Relaxed structures from a DFT study of O2 on Se's site in free-standing monolayer 1T-PtSe2

They can include metastable forms and reference structures, such as a clean host or a free molecule. Learned potentials proposed many of the starting structures, and made any amorphous part.

A slab (O2Pt25Se49, charge +2), relaxed in r2SCAN+rVV10:
76
Lattice="18.4222 0 0 -9.2111 15.9541 0 0 0 19" pbc="T T F"
Se 12.802 7.485 7.844
Se 11.058 4.234 7.949
Se -1.817 7.483 7.923
Se -3.696 10.653 7.92
Se 9.251 1.035 8.018
Se 12.956 1.051 8.049
Se 7.334 4.243 8.022
Se 14.779 4.19 7.986
Se -0.016 4.339 7.988
Se 9.11 7.454 7.969
Se 0.03 10.613 8.033
Se 10.971 10.697 7.958
Se -1.806 13.815 8.004
Se -5.563 13.856 7.999
Se 5.571 1.032 8.076
Se 5.436 7.392 8.133
Se 3.652 10.601 8.086
Se 7.294 10.657 8.061
Se 1.878 13.812 8.052
Se 5.54 13.867 8.089
Se 9.192 13.907 8.135
Se 1.883 1.153 8.228
Se 16.684 1.151 8.184
Se 3.64 4.127 8.216
Se 1.803 7.338 8.175
Pt 11.006 6.394 9.236
Pt 14.651 6.429 9.168
Pt 12.847 9.598 9.221
Pt 9.236 3.183 9.31
Pt 12.914 3.207 9.314
Pt -1.872 9.583 9.289
Pt 9.168 9.581 9.312
Pt -3.684 12.753 9.285
Pt 14.786 0.04 9.422
Pt -1.836 3.344 9.414
Pt 3.68 6.304 9.436
Pt 7.327 6.366 9.363
Pt 1.816 9.529 9.414
Pt 5.497 9.535 9.398
Pt 0.02 12.744 9.35
Pt 3.698 12.755 9.392
Pt 7.373 12.775 9.397
Pt 11.031 12.785 9.353
Pt -5.455 15.941 9.45
Pt -1.781 15.917 9.364
Pt 1.884 15.948 9.359
Pt 0.053 0.004 9.453
Pt 5.576 3.113 9.465
Pt 1.7 3.323 9.453
Pt -0.139 6.379 9.455
Se -3.766 8.516 10.522
Se 11.085 2.154 10.644
Se 9.215 5.324 10.616
Se 12.855 5.383 10.55
Se 11.032 8.514 10.566
Se -5.537 11.685 10.595
Se -1.868 11.685 10.629
Se 7.489 2.09 10.703
Se 14.77 2.203 10.722
Se -2.099 5.454 10.662
Se -0.094 8.536 10.724
Se 7.374 8.493 10.702
Se 1.844 11.68 10.701
Se 5.54 11.675 10.706
Se 9.218 11.675 10.699
Se -3.608 14.803 10.687
Se 0.052 14.865 10.684
Se 3.718 14.897 10.705
O 0.027 3.294 10.811
Se 5.52 5.261 10.773
Se 3.641 8.43 10.752
Se -7.329 14.895 10.765
Se 7.415 14.925 10.754
Se 4.182 1.818 11.014
O 2.683 2.668 11.1
Se 0.909 4.874 11.156

A slab (O2Pt25Se49, charge +2), relaxed in r2SCAN+rVV10:
76
Lattice="18.4222 0 0 -9.2111 15.9541 0 0 0 19" pbc="T T F"
Se 16.556 1.019 7.888
Se 0.032 4.261 7.875
Se 12.877 1.074 8.009
Se 14.753 4.232 8.013
Se -1.884 7.442 7.95
Se -3.726 10.626 8.033
Se 0.01 10.62 8.028
Se 1.929 1.108 8.108
Se 5.563 1.067 8.14
Se 9.211 1.076 8.081
Se 11.029 4.281 8.102
Se 1.886 7.438 8.06
Se 12.849 7.451 8.095
Se 3.709 10.622 8.102
Se -5.556 13.83 8.061
Se -1.83 13.822 8.051
Se 1.86 13.819 8.062
Se 5.535 13.797 8.055
Se 7.302 4.266 8.181
Se 5.492 7.404 8.21
Se 9.16 7.449 8.202
Se 7.375 10.643 8.163
Se 11.014 10.678 8.153
Se 9.218 13.916 8.158
Se 3.571 4.146 8.346
Pt -1.8 3.142 9.185
Pt 14.735 0.005 9.305
Pt -0.019 0.124 9.316
Pt -0.032 6.382 9.266
Pt 14.736 6.356 9.335
Pt -1.86 9.548 9.322
Pt 11.068 0.004 9.38
Pt 1.573 3.19 9.437
Pt 9.206 3.194 9.437
Pt 12.913 3.196 9.358
Pt 1.842 9.562 9.391
Pt 12.878 9.583 9.427
Pt -3.692 12.747 9.361
Pt 0.01 12.74 9.374
Pt 3.696 12.761 9.409
Pt 7.379 12.803 9.438
Pt -1.807 15.927 9.425
Pt 3.624 6.35 9.52
Pt 7.326 6.365 9.548
Pt 11.041 6.385 9.476
Pt 5.525 9.57 9.478
Pt 9.201 9.593 9.512
Pt -7.385 12.829 9.46
Pt -5.48 15.945 9.465
Pt 5.506 3.13 9.58
O -0.149 2.166 10.113
Se 14.821 2.134 10.606
Se -1.817 5.236 10.584
Se 11.086 2.131 10.712
Se 1.655 5.325 10.744
Se 12.928 5.302 10.722
Se -3.676 8.477 10.679
Se -0.035 8.471 10.656
Se -5.524 11.725 10.739
Se -1.85 11.661 10.677
Se 1.837 11.69 10.724
Se 0.039 14.856 10.725
Se 3.71 14.914 10.7
Se -7.425 15.01 10.747
Se 7.376 15.004 10.677
Se 7.429 2.081 10.802
Se 9.212 5.296 10.815
Se 3.65 8.518 10.783
Se 7.354 8.518 10.845
Se 11.063 8.517 10.805
Se 5.533 11.726 10.763
Se 9.208 11.752 10.807
Se -3.641 14.819 10.752
Se 5.47 5.29 10.887
Se 4.056 1.805 11.08
O 2.499 2.536 11.125

A slab (O2Pt25Se49), relaxed in r2SCAN+rVV10:
76
Lattice="18.4222 0 0 -9.2111 15.9541 0 0 0 19" pbc="T T F"
Se 16.568 1.033 7.91
Se 0.03 4.276 7.888
Se 12.888 1.071 8.007
Se 14.762 4.241 8.02
Se -1.882 7.459 7.958
Se -3.719 10.633 8.019
Se 0.011 10.629 8.023
Se -5.564 13.823 8.048
Se -1.835 13.83 8.038
Se 1.859 13.821 8.045
Se 1.914 1.115 8.099
Se 5.564 1.071 8.119
Se 9.215 1.072 8.064
Se 7.323 4.275 8.146
Se 11.042 4.273 8.072
Se 1.883 7.435 8.068
Se 12.858 7.454 8.061
Se 3.702 10.623 8.096
Se 11.011 10.673 8.127
Se 5.539 13.808 8.057
Se 5.492 7.409 8.193
Se 9.164 7.456 8.159
Se 7.362 10.651 8.154
Se 9.215 13.918 8.163
Se 3.582 4.153 8.325
Pt -1.789 3.156 9.206
Pt 14.747 0.014 9.313
Pt -0.01 0.132 9.327
Pt 12.92 3.194 9.346
Pt -0.034 6.392 9.278
Pt 14.736 6.369 9.327
Pt -1.856 9.568 9.322
Pt -3.688 12.753 9.349
Pt 11.071 0.002 9.362
Pt 1.596 3.195 9.424
Pt 9.22 3.194 9.406
Pt 11.045 6.387 9.421
Pt 1.836 9.565 9.384
Pt 12.88 9.582 9.389
Pt -7.385 12.813 9.442
Pt 0.008 12.753 9.356
Pt 3.692 12.766 9.391
Pt 7.376 12.808 9.438
Pt -5.477 15.943 9.434
Pt -1.807 15.935 9.405
Pt 5.526 3.14 9.542
Pt 3.632 6.344 9.507
Pt 7.342 6.375 9.507
Pt 5.514 9.572 9.466
Pt 9.196 9.591 9.476
O -0.132 2.175 10.137
Se 14.825 2.141 10.608
Se -1.821 5.256 10.587
Se 11.091 2.128 10.687
Se 1.663 5.331 10.736
Se 12.923 5.309 10.689
Se -3.678 8.495 10.659
Se -0.039 8.488 10.65
Se -5.517 11.714 10.709
Se -1.843 11.682 10.662
Se 1.833 11.699 10.7
Se 5.524 11.73 10.748
Se -3.635 14.825 10.724
Se 0.04 14.866 10.702
Se 3.711 14.915 10.682
Se -7.404 14.999 10.728
Se 7.382 15.007 10.681
Se 7.447 2.091 10.769
Se 9.226 5.301 10.768
Se 3.644 8.516 10.766
Se 7.355 8.52 10.813
Se 11.065 8.514 10.755
Se 9.208 11.743 10.785
Se 5.493 5.294 10.85
Se 4.084 1.806 11.025
O 2.53 2.552 11.112

A slab (O2Pt25Se49), relaxed in r2SCAN+rVV10:
76
Lattice="18.4222 0 0 -9.2111 15.9541 0 0 0 19" pbc="T T F"
O 16.578 2.152 7.764
Se 16.558 0.445 7.997
Se 1.866 1.032 8.233
Se 0.052 4.434 8.22
Se 5.541 1.076 8.433
Se 12.891 1.063 8.374
Se 14.743 4.37 8.421
Se 5.506 13.7 8.446
Se 9.213 1.076 8.47
Se 3.645 4.248 8.489
Se 7.357 4.263 8.528
Se 11.054 4.282 8.506
Se -1.857 7.502 8.52
Se 1.856 7.49 8.507
Se -5.529 13.787 8.484
Se -1.842 13.82 8.507
Se 1.847 13.804 8.504
Se 9.243 13.78 8.504
Se 5.52 7.439 8.563
Se 9.216 7.451 8.587
Se 12.906 7.472 8.582
Se -3.688 10.638 8.571
Se -0.001 10.64 8.556
Se 3.682 10.621 8.562
Se 7.378 10.6 8.57
Se 11.06 10.636 8.597
Pt -1.746 3.29 9.462
Pt -0.021 0.061 9.553
Pt 1.723 3.146 9.561
Pt 5.557 15.906 9.624
Pt 3.662 0.015 9.697
Pt 12.954 3.195 9.725
Pt 7.365 0.015 9.793
Pt 11.073 0.012 9.768
Pt 5.483 3.184 9.797
Pt 9.219 3.191 9.82
Pt 0.005 6.402 9.768
Pt 3.655 6.352 9.834
Pt 7.382 12.756 9.828
Pt -3.658 6.389 9.858
Pt 7.361 6.37 9.882
Pt 11.068 6.377 9.882
Pt -5.518 9.583 9.916
Pt -1.84 9.59 9.888
Pt 1.839 9.574 9.88
Pt 5.522 9.559 9.892
Pt 9.217 9.569 9.916
Pt -7.368 12.794 9.871
Pt -3.687 12.781 9.851
Pt 0.001 12.778 9.851
Pt 3.682 12.757 9.854
O -0.087 2.144 10.251
Se 14.94 2.116 10.836
Se 3.528 2.121 11
Se -1.766 5.181 11.049
Se 1.766 5.194 11.039
Se 7.413 14.979 11.008
Se 7.347 2.131 11.12
Se 11.118 2.132 11.08
Se 12.936 5.265 11.146
Se -3.723 14.948 11.107
Se 0.014 14.933 11.128
Se 3.719 14.946 11.1
Se -7.411 15.035 11.06
Se 5.489 5.282 11.165
Se 9.217 5.294 11.184
Se -3.662 8.505 11.227
Se -0.005 8.484 11.194
Se 3.668 8.474 11.193
Se 7.363 8.492 11.223
Se 11.065 8.498 11.236
Se -5.522 11.742 11.21
Se -1.841 11.736 11.196
Se 1.835 11.72 11.199
Se 5.538 11.715 11.184
Se 9.21 11.732 11.208

A slab (O2Pt25Se49), relaxed in r2SCAN+rVV10:
76
Lattice="18.4222 0 0 -9.2111 15.9541 0 0 0 19" pbc="T T F"
Se 1.865 1.049 7.701
Se 16.559 1.05 7.702
Se 0 4.279 7.702
Se 5.537 1.069 7.818
Se 9.212 1.068 7.849
Se 12.887 1.069 7.819
Se 3.682 4.251 7.842
Se 14.743 4.251 7.843
Se -1.851 7.449 7.819
Se 1.853 7.449 7.819
Se -3.688 10.632 7.849
Se 0.001 10.634 7.84
Se 3.69 10.632 7.849
Se -5.526 13.814 7.819
Se -1.842 13.826 7.84
Se 1.844 13.826 7.84
Se 5.528 13.815 7.819
Se 9.212 13.83 7.842
Se 7.366 4.256 7.864
Se 11.058 4.256 7.864
Se 5.528 7.44 7.864
Se 9.212 7.444 7.877
Se 12.896 7.44 7.864
Se 7.374 10.637 7.864
Se 11.051 10.637 7.864
Pt 0.001 0.056 9.025
Pt -1.792 3.161 9.027
Pt 1.794 3.161 9.024
Pt 3.674 0.006 9.107
Pt 14.75 0.006 9.107
Pt 0.001 6.367 9.107
Pt 7.365 0.001 9.161
Pt 11.059 0.001 9.161
Pt 5.506 3.188 9.16
Pt 9.212 3.187 9.185
Pt 12.918 3.188 9.161
Pt -3.671 6.363 9.161
Pt 3.673 6.363 9.16
Pt 7.366 6.378 9.194
Pt 11.059 6.378 9.194
Pt -5.523 9.573 9.185
Pt -1.841 9.566 9.161
Pt 1.843 9.566 9.161
Pt 5.525 9.573 9.184
Pt 9.212 9.576 9.194
Pt -7.377 12.782 9.16
Pt -3.688 12.765 9.161
Pt 0.001 12.762 9.164
Pt 3.69 12.765 9.161
Pt 7.379 12.782 9.16
O 0.002 2.126 9.968
Se 3.596 2.126 10.422
Se 14.828 2.126 10.424
Se -1.796 5.24 10.424
Se 1.799 5.239 10.423
Se -7.413 14.967 10.423
Se 7.415 14.967 10.423
Se 7.348 2.125 10.489
Se 11.076 2.125 10.489
Se 5.509 5.306 10.503
Se 9.212 5.312 10.515
Se 12.915 5.306 10.503
Se -3.671 8.489 10.489
Se 0.001 8.479 10.471
Se 3.673 8.489 10.489
Se 7.366 8.51 10.515
Se 11.058 8.51 10.515
Se -5.535 11.718 10.489
Se -1.844 11.697 10.487
Se 1.846 11.697 10.487
Se 5.538 11.718 10.489
Se 9.212 11.72 10.503
Se -3.708 14.904 10.471
Se 0.001 14.892 10.487
Se 3.71 14.903 10.471
O 0.006 2.125 11.299

A slab (O2Pt25Se49), relaxed in r2SCAN+rVV10:
76
Lattice="18.4222 0 0 -9.2111 15.9541 0 0 0 19" pbc="T T F"
Se 1.858 1.043 7.369
Se 16.536 1.045 7.382
Se -0.037 4.31 7.365
Se 5.545 1.067 7.518
Se 12.874 1.072 7.539
Se -1.87 7.455 7.531
Se 1.85 7.455 7.542
Se -5.538 13.756 7.508
Se 5.519 13.808 7.543
Se 9.207 1.07 7.574
Se 3.616 4.239 7.58
Se 14.77 4.229 7.583
Se 7.387 4.279 7.583
Se 11.061 4.257 7.604
Se 5.509 7.438 7.616
Se 12.89 7.435 7.603
Se 9.204 7.451 7.63
Se -3.699 10.622 7.57
Se -0.006 10.634 7.566
Se 3.684 10.632 7.585
Se 7.364 10.645 7.618
Se 11.034 10.638 7.608
Se -1.848 13.824 7.56
Se 1.837 13.826 7.566
Se 9.2 13.879 7.592
Pt -0.01 0.11 8.728
Pt -1.765 3.14 8.723
Pt 1.704 3.145 8.73
Pt 14.742 0.007 8.812
Pt -0.016 6.372 8.806
Pt -5.544 15.931 8.789
Pt 7.357 0.001 8.882
Pt 11.051 0.002 8.886
Pt 5.503 3.194 8.877
Pt 9.21 3.191 8.911
Pt 12.924 3.182 8.893
Pt -3.67 6.355 8.889
Pt 3.647 6.355 8.904
Pt 7.356 6.381 8.939
Pt 11.055 6.378 8.937
Pt -1.85 9.565 8.884
Pt 1.833 9.566 8.891
Pt 5.515 9.574 8.929
Pt 9.201 9.582 8.947
Pt 12.888 9.57 8.915
Pt -3.696 12.756 8.875
Pt -0.007 12.762 8.889
Pt 3.682 12.767 8.891
Pt 7.371 12.8 8.901
Pt 11.032 12.79 8.891
O -0.017 2.138 9.54
Se 3.58 2.103 9.997
Se 14.848 2.115 10.135
Se -1.787 5.227 10.132
Se 1.748 5.227 10.14
Se -7.417 14.991 10.129
Se 7.409 15.002 10.139
Se 7.342 2.131 10.206
Se 11.067 2.123 10.218
Se 5.493 5.294 10.234
Se 12.92 5.299 10.235
Se -3.678 8.489 10.215
Se -0.01 8.47 10.19
Se 3.659 8.489 10.228
Se -5.542 11.717 10.213
Se -1.853 11.698 10.211
Se 1.834 11.699 10.217
Se 5.527 11.724 10.227
Se 9.203 11.74 10.245
Se -3.728 14.897 10.175
Se -0.01 14.893 10.212
Se 3.708 14.91 10.192
Se 9.206 5.311 10.254
Se 7.352 8.51 10.266
Se 11.053 8.512 10.258
O 3.58 2.047 11.635

A slab (O2Pt25Se49, charge +1, net moment 1 μB), relaxed in r2SCAN+rVV10:
76
Lattice="18.4222 0 0 -9.2111 15.9541 0 0 0 19" pbc="T T F"
Se -0.026 4.304 7.347
Se 1.858 1.034 7.357
Se 16.532 1.041 7.365
Se 5.546 1.059 7.509
Se 12.874 1.067 7.525
Se 1.863 7.448 7.532
Se -1.864 7.461 7.502
Se -3.699 10.628 7.541
Se 0.007 10.637 7.548
Se -5.537 13.77 7.491
Se -1.838 13.828 7.541
Se 5.521 13.803 7.537
Se 9.214 1.066 7.564
Se 3.61 4.219 7.585
Se 14.766 4.233 7.553
Se 7.372 4.259 7.595
Se 11.057 4.259 7.587
Se 5.504 7.423 7.622
Se 9.192 7.446 7.623
Se 12.883 7.441 7.575
Se 3.692 10.627 7.58
Se 7.361 10.64 7.612
Se 11.03 10.644 7.589
Se 1.846 13.822 7.559
Se 9.197 13.882 7.578
Pt -0.017 0.11 8.716
Pt -1.773 3.145 8.698
Pt 1.686 3.135 8.73
Pt 14.742 0.006 8.801
Pt -0.014 6.37 8.782
Pt -5.543 15.934 8.786
Pt 7.363 0.003 8.872
Pt 11.058 0 8.879
Pt 5.502 3.179 8.898
Pt 9.219 3.188 8.905
Pt 12.925 3.186 8.87
Pt 3.643 6.342 8.913
Pt -3.672 6.366 8.856
Pt 7.353 6.368 8.945
Pt 11.055 6.382 8.921
Pt -1.847 9.573 8.858
Pt 1.84 9.563 8.88
Pt 5.517 9.567 8.928
Pt 9.202 9.583 8.937
Pt 12.889 9.579 8.892
Pt -7.383 12.802 8.873
Pt -3.697 12.768 8.851
Pt -0.002 12.764 8.876
Pt 3.687 12.763 8.888
Pt 7.373 12.797 8.894
O -0.031 2.139 9.525
Se 3.558 2.127 10.022
Se 14.847 2.123 10.112
Se -1.795 5.234 10.104
Se 1.733 5.223 10.141
Se -7.424 15.001 10.126
Se 7.409 15.002 10.129
Se 7.351 2.128 10.213
Se 11.078 2.127 10.207
Se 12.926 5.309 10.211
Se -3.677 8.498 10.189
Se -0.015 8.47 10.167
Se 3.659 8.484 10.227
Se 11.061 8.517 10.242
Se -5.539 11.728 10.199
Se -1.859 11.705 10.189
Se 1.834 11.697 10.209
Se 5.532 11.72 10.223
Se 9.216 11.744 10.23
Se -3.726 14.908 10.174
Se -0.007 14.894 10.205
Se 3.711 14.91 10.187
Se 5.493 5.289 10.252
Se 9.216 5.309 10.252
Se 7.36 8.506 10.262
O 3.545 2.038 11.653

A slab (O2Pt25Se49, charge +1, net moment 1 μB), relaxed in r2SCAN+rVV10:
76
Lattice="18.4222 0 0 -9.2111 15.9541 0 0 0 19" pbc="T T F"
Se 16.567 1.026 7.921
Se 0.025 4.269 7.882
Se 12.889 1.068 8.021
Se 14.754 4.238 8.022
Se -1.888 7.456 7.957
Se -3.725 10.626 8.035
Se 0.009 10.626 8.033
Se 1.923 1.105 8.113
Se 5.558 1.066 8.134
Se 9.213 1.069 8.077
Se 11.033 4.265 8.09
Se 1.883 7.443 8.058
Se 12.84 7.447 8.075
Se 3.704 10.628 8.1
Se 11.008 10.665 8.135
Se -5.553 13.815 8.061
Se -1.832 13.823 8.056
Se 1.858 13.819 8.061
Se 5.539 13.808 8.069
Se 7.304 4.265 8.17
Se 5.488 7.408 8.202
Se 9.149 7.441 8.178
Se 7.366 10.652 8.157
Se 9.221 13.917 8.17
Se 3.565 4.149 8.336
Pt -1.796 3.158 9.205
Pt 14.748 0.013 9.331
Pt -0.008 0.121 9.343
Pt -0.031 6.396 9.269
Pt 14.729 6.371 9.328
Pt -1.854 9.561 9.332
Pt 11.072 0.004 9.378
Pt 1.575 3.195 9.435
Pt 9.211 3.19 9.427
Pt 12.918 3.194 9.36
Pt 11.033 6.378 9.445
Pt 1.844 9.568 9.39
Pt 12.874 9.576 9.406
Pt -3.682 12.746 9.368
Pt 0.012 12.748 9.376
Pt -7.377 12.808 9.45
Pt 3.695 12.768 9.406
Pt 7.382 12.808 9.444
Pt -1.808 15.934 9.42
Pt 3.625 6.351 9.51
Pt 7.325 6.366 9.532
Pt 5.521 9.576 9.469
Pt 9.194 9.586 9.486
Pt -5.479 15.938 9.454
Pt 5.505 3.134 9.564
O -0.141 2.179 10.131
Se 14.827 2.145 10.62
Se -1.821 5.263 10.584
Se 11.089 2.133 10.706
Se 1.66 5.336 10.736
Se 12.923 5.312 10.704
Se -3.677 8.49 10.67
Se -0.026 8.485 10.659
Se -5.514 11.71 10.727
Se -1.836 11.673 10.683
Se 1.842 11.699 10.72
Se -3.634 14.822 10.744
Se 0.041 14.869 10.721
Se 3.712 14.919 10.701
Se -7.406 14.989 10.745
Se 7.385 15.003 10.695
Se 7.43 2.092 10.788
Se 9.214 5.299 10.795
Se 3.654 8.521 10.774
Se 7.354 8.521 10.826
Se 11.06 8.512 10.773
Se 5.532 11.732 10.757
Se 9.213 11.741 10.793
Se 5.472 5.292 10.872
Se 4.061 1.804 11.054
O 2.503 2.537 11.118

A slab (O2Pt25Se49), relaxed in HSE06:
76
Lattice="18.4601 0 0 -9.23 15.9869 0 0 0 19" pbc="T T F"
O 16.61 2.137 7.781
Se 16.593 0.442 8.012
Se 0.05 4.443 8.239
Se 1.878 1.027 8.251
Se 12.914 1.061 8.397
Se 14.779 4.372 8.442
Se 5.556 1.075 8.455
Se 9.232 1.075 8.494
Se 3.65 4.253 8.51
Se 11.077 4.29 8.528
Se -1.861 7.515 8.544
Se 1.86 7.502 8.531
Se 5.52 13.729 8.468
Se -5.538 13.81 8.509
Se -1.845 13.844 8.534
Se 1.851 13.829 8.529
Se 9.262 13.814 8.528
Se 7.373 4.27 8.552
Se 5.532 7.452 8.589
Se 9.235 7.464 8.613
Se 12.935 7.483 8.608
Se 3.691 10.639 8.587
Se 7.395 10.62 8.596
Se -3.695 10.656 8.598
Se 0 10.658 8.582
Se 11.083 10.655 8.624
Pt -1.748 3.29 9.455
Pt -0.016 0.06 9.555
Pt 1.726 3.147 9.559
Pt 5.566 15.936 9.623
Pt 3.673 0.011 9.698
Pt 12.98 3.199 9.723
Pt 7.381 0.012 9.796
Pt 11.095 0.009 9.77
Pt 5.495 3.187 9.797
Pt 9.238 3.196 9.821
Pt 0.005 6.411 9.768
Pt 3.663 6.362 9.836
Pt 7.399 12.781 9.83
Pt -3.664 6.397 9.859
Pt 7.377 6.38 9.885
Pt 11.092 6.387 9.885
Pt -5.529 9.599 9.921
Pt -1.843 9.605 9.892
Pt 1.844 9.591 9.883
Pt 5.534 9.576 9.895
Pt 9.237 9.586 9.921
Pt -7.382 12.818 9.874
Pt -3.693 12.803 9.856
Pt 0.002 12.8 9.856
Pt 3.692 12.781 9.856
O -0.082 2.144 10.212
Se 14.967 2.12 10.812
Se 3.537 2.123 10.975
Se -1.77 5.187 11.026
Se 1.77 5.2 11.015
Se 7.429 15.009 10.984
Se -7.423 15.062 11.038
Se 7.362 2.134 11.098
Se 11.142 2.135 11.058
Se 5.5 5.29 11.144
Se 12.964 5.272 11.125
Se -3.729 14.976 11.088
Se 0.015 14.961 11.11
Se 3.729 14.974 11.078
Se 9.237 5.301 11.164
Se -3.669 8.517 11.207
Se -0.003 8.498 11.175
Se 3.677 8.487 11.173
Se 7.379 8.507 11.205
Se 11.088 8.512 11.219
Se 1.842 11.741 11.181
Se 5.552 11.738 11.164
Se -5.533 11.763 11.191
Se -1.843 11.756 11.18
Se 9.229 11.755 11.189

A slab (O2Pt25Se49, charge -1, net moment 1 μB), relaxed in r2SCAN+rVV10:
76
Lattice="18.4222 0 0 -9.2111 15.9541 0 0 0 19" pbc="T T F"
Se 1.844 1.062 7.684
Se 5.533 1.071 7.742
Se 12.892 1.071 7.743
Se 16.581 1.064 7.686
Se 0 4.25 7.689
Se 3.739 4.285 7.717
Se 14.681 4.288 7.713
Se -1.85 7.443 7.744
Se 1.852 7.444 7.745
Se -5.53 13.818 7.743
Se -1.843 13.827 7.75
Se 5.533 13.818 7.745
Se 9.212 13.769 7.721
Se 9.212 1.072 7.763
Se 7.38 4.261 7.775
Se 11.043 4.261 7.773
Se 9.211 7.446 7.79
Se 5.537 7.451 7.777
Se 12.886 7.451 7.775
Se -3.691 10.63 7.764
Se 0.001 10.632 7.751
Se 3.693 10.631 7.766
Se 7.37 10.625 7.778
Se 11.053 10.624 7.776
Se 1.846 13.827 7.751
Pt 0.002 0.018 8.977
Pt 3.675 0.005 9.043
Pt 14.75 0.007 9.044
Pt -1.83 3.182 8.978
Pt 1.829 3.179 8.978
Pt 0 6.366 9.044
Pt 7.366 0.001 9.075
Pt 11.059 0.002 9.075
Pt 5.514 3.19 9.076
Pt 9.212 3.188 9.102
Pt 12.91 3.191 9.075
Pt -3.677 6.369 9.077
Pt 3.678 6.368 9.078
Pt 7.366 6.38 9.109
Pt 11.057 6.38 9.107
Pt -5.524 9.574 9.104
Pt -1.841 9.566 9.076
Pt 1.842 9.566 9.077
Pt 5.525 9.574 9.106
Pt 9.212 9.576 9.11
Pt -7.375 12.775 9.078
Pt -3.687 12.765 9.076
Pt 0.001 12.762 9.074
Pt 3.69 12.766 9.077
Pt 7.377 12.776 9.079
O 0.007 2.111 10.005
Se 3.626 2.129 10.357
Se 7.355 2.118 10.411
Se 11.07 2.119 10.411
Se 14.798 2.131 10.357
Se -1.816 5.262 10.357
Se 1.816 5.26 10.357
Se 5.512 5.308 10.414
Se 9.212 5.312 10.43
Se 12.911 5.308 10.413
Se -3.669 8.499 10.413
Se 0 8.492 10.391
Se 3.67 8.498 10.414
Se 7.365 8.511 10.433
Se 11.059 8.511 10.431
Se -5.526 11.717 10.413
Se -1.84 11.699 10.399
Se 1.842 11.699 10.4
Se 5.529 11.718 10.415
Se 9.212 11.718 10.416
Se -7.401 14.941 10.357
Se -3.696 14.897 10.39
Se 0.001 14.889 10.398
Se 3.699 14.898 10.391
Se 7.405 14.943 10.358
O 0.014 2.098 11.316

A slab (O2Pt25Se49, charge -1, net moment 1 μB), relaxed in r2SCAN+rVV10:
76
Lattice="18.4222 0 0 -9.2111 15.9541 0 0 0 19" pbc="T T F"
Se 3.786 4.305 7.51
Se 14.628 4.309 7.501
Se 1.807 1.045 7.645
Se 5.514 1.061 7.597
Se 9.215 1.069 7.595
Se 12.92 1.06 7.603
Se -0.006 4.219 7.592
Se 7.383 4.253 7.593
Se 11.035 4.252 7.588
Se -1.847 7.444 7.557
Se 1.851 7.442 7.564
Se 9.206 7.446 7.592
Se 5.542 7.457 7.586
Se 12.875 7.455 7.57
Se -3.691 10.637 7.577
Se 0.005 10.637 7.571
Se 3.698 10.64 7.59
Se 7.372 10.64 7.604
Se 11.045 10.629 7.586
Se -5.53 13.825 7.601
Se -1.841 13.828 7.583
Se 1.854 13.829 7.589
Se 5.542 13.832 7.619
Se 9.212 13.825 7.619
Se 16.633 1.06 7.667
Pt 7.368 -0.001 8.912
Pt 11.063 0.001 8.916
Pt 14.756 0.004 8.948
Pt 1.845 3.194 8.859
Pt 5.519 3.192 8.906
Pt 9.211 3.186 8.93
Pt 12.903 3.196 8.904
Pt 16.56 3.22 8.867
Pt 0 6.374 8.877
Pt 3.686 6.373 8.89
Pt 7.368 6.379 8.918
Pt 11.051 6.38 8.91
Pt 14.732 6.379 8.878
Pt -5.526 9.573 8.908
Pt -1.84 9.568 8.889
Pt 1.845 9.568 8.895
Pt 5.528 9.574 8.924
Pt 9.211 9.57 8.922
Pt -7.364 12.753 8.922
Pt -3.681 12.761 8.91
Pt 0.004 12.762 8.903
Pt 3.69 12.765 8.922
Pt 7.375 12.764 8.943
Pt -5.532 15.949 8.935
Pt 9.228 15.92 8.995
Se 3.649 2.147 10.219
Se 7.356 2.118 10.247
Se 11.068 2.122 10.247
Se 14.766 2.157 10.23
Se -1.841 5.309 10.19
Se 1.832 5.288 10.188
Se 5.519 5.315 10.23
Se 9.212 5.317 10.244
Se 12.902 5.322 10.222
Se -3.674 8.501 10.217
Se 0 8.506 10.21
Se 3.673 8.498 10.229
Se 7.367 8.505 10.247
Se 11.06 8.506 10.237
Se -5.514 11.694 10.24
Se -1.834 11.692 10.223
Se 1.84 11.693 10.229
Se -3.671 14.883 10.243
Se 0.003 14.888 10.23
O 0.035 1.664 10.286
Se 5.521 11.698 10.257
Se 9.22 11.691 10.256
Se -7.344 14.858 10.279
Se 3.68 14.889 10.252
Se 7.362 14.875 10.297
O 0.388 1.435 11.499
